Relaxed surfaces of Ac2MgNi2 (P4/mbm)

Miller indices refer to the conventional cell with roughly a = 7.8 Å, c = 4.1 Å. A slab's termination, or an adsorbate's site, needn't be the most stable one. Unless it was free, the lattice is the bulk crystal's, which may come from another functional.

A (201) slab (12 Ac, 6 Mg and 12 Ni atoms), relaxed in RPBE:
30
Lattice="7.9306 0 0 0 11.4812 0 0 0 22.848" pbc="T T F"
Ac 5.333 2.116 8.17
Ac 6.563 7.856 8.17
Ni 5.085 5.159 8.298
Ni 6.81 10.899 8.298
Mg 7.814 4.52 8.628
Mg 4.082 10.26 8.628
Ac 1.315 1.231 9.033
Ac 2.651 6.971 9.033
Ni 3.215 3.77 9.312
Ni 0.75 9.511 9.312
Ni 7.005 2.369 10.697
Ni 4.891 8.11 10.697
Ac 5.422 5.045 11.077
Ac 6.474 10.786 11.077
Mg 3.965 1.763 11.424
Mg 0 7.504 11.424
Ac 1.456 4.222 11.771
Ac 2.509 9.963 11.771
Ni 0.925 1.157 12.151
Ni 3.04 6.898 12.151
Ni 7.18 5.497 13.536
Ni 4.716 11.237 13.536
Ac 6.616 2.296 13.815
Ac 5.28 8.036 13.815
Mg 3.849 4.747 14.22
Mg 0.116 10.488 14.22
Ni 1.12 4.108 14.55
Ni 2.845 9.849 14.55
Ac 2.598 1.411 14.678
Ac 1.368 7.151 14.678

A (201) slab with H added as an adsorbate (12 Ac, 1 H, 6 Mg and 12 Ni atoms), relaxed in RPBE with the first 16 atoms held:
31
Lattice="7.9306 0 0 0 11.4812 0 0 0 22.848" pbc="T T F"
Ac 5.333 2.116 6.92
Ac 6.563 7.856 6.92
Ni 5.085 5.159 7.048
Ni 6.81 10.899 7.048
Mg 7.814 4.52 7.378
Mg 4.082 10.26 7.378
Ac 1.315 1.231 7.783
Ac 2.651 6.971 7.783
Ni 3.215 3.77 8.062
Ni 0.75 9.511 8.062
Ni 7.005 2.369 9.447
Ni 4.891 8.11 9.447
Ac 5.422 5.045 9.827
Ac 6.474 10.786 9.827
Mg 3.965 1.763 10.174
Mg 0 7.504 10.174
Ac 1.452 4.212 10.523
Ac 2.52 9.963 10.55
Ni 0.952 1.167 10.866
Ni 3.011 6.904 10.894
Ni 7.146 5.45 12.298
Ni 4.801 11.142 12.464
Ac 6.616 2.273 12.554
Ac 5.255 8.013 12.56
Mg 3.858 4.711 12.981
Mg 0.033 10.455 12.979
Ni 1.13 4.082 13.309
Ac 2.599 1.345 13.41
Ac 1.325 7.091 13.437
Ni 2.717 9.835 13.378
H 4.256 10.294 13.805

A (201) slab with H added as an adsorbate (12 Ac, 1 H, 6 Mg and 12 Ni atoms), relaxed in RPBE with the first 16 atoms held:
31
Lattice="7.9306 0 0 0 11.4812 0 0 0 22.848" pbc="T T F"
Ac 5.333 2.116 6.92
Ac 6.563 7.856 6.92
Ni 5.085 5.159 7.048
Ni 6.81 10.899 7.048
Mg 7.814 4.52 7.378
Mg 4.082 10.26 7.378
Ac 1.315 1.231 7.783
Ac 2.651 6.971 7.783
Ni 3.215 3.77 8.062
Ni 0.75 9.511 8.062
Ni 7.005 2.369 9.447
Ni 4.891 8.11 9.447
Ac 5.422 5.045 9.827
Ac 6.474 10.786 9.827
Mg 3.965 1.763 10.174
Mg 0 7.504 10.174
Ac 1.452 4.219 10.526
Ac 2.522 9.97 10.499
Ni 0.907 1.137 10.935
Ni 3.022 6.908 10.886
Ni 7.172 5.498 12.291
Ni 4.711 11.144 12.331
Ac 5.285 8.037 12.534
Ac 6.611 2.329 12.567
Mg 3.837 4.757 12.978
Mg 0.056 10.531 12.951
Ni 1.116 4.13 13.308
Ac 2.594 1.415 13.44
Ac 1.368 7.209 13.407
Ni 2.773 9.974 13.401
H 1.517 9.755 14.352
